Relaxed point defects in Ir2Ga9 (Pc)

Each is one defect in a periodic cell, named by the atoms that it adds and removes. Nearby atoms may have rearranged, and its site needn't be the most stable one. Unless it was free, the lattice is the bulk crystal's, which may come from another functional.

One interstitial H atom (Ga18HIr4), relaxed in r2SCAN with the lattice free:
23
Lattice="-0.0272 -6.4277 -0.0175 -6.4979 -6.4552 -0.0442 0.4895 -6.4496 -8.7619" pbc="T T T"
Ir -6.009 -18.581 -8.737
Ga -2.377 -8.873 -7.622
Ga -5.1 -16.497 -7.389
Ga -3.687 -12.461 -7.28
Ga 0.105 -7.599 -6.962
Ga -0.835 -11.458 -6.635
Ir -3.035 -10.454 -5.763
Ga -4 -14.473 -5.462
Ga -0.849 -9.304 -5.186
Ga -5.274 -11.351 -4.894
Ga -2.167 -6.313 -4.723
Ir -6.265 -13.677 -4.388
Ga -2.584 -10.542 -3.256
Ga -5.128 -9.329 -3.229
Ga -4.016 -6.844 -2.89
Ga -1.291 -7.93 -2.518
Ga -0.096 -5.394 -2.541
Ir -3.314 -8.899 -1.416
H -0.081 -2.483 -1.323
Ga -4.284 -11.266 -1.033
Ga -1.298 -3.789 -0.756
Ga -5.401 -7.943 -0.427
Ga -2.353 -6.645 -0.315
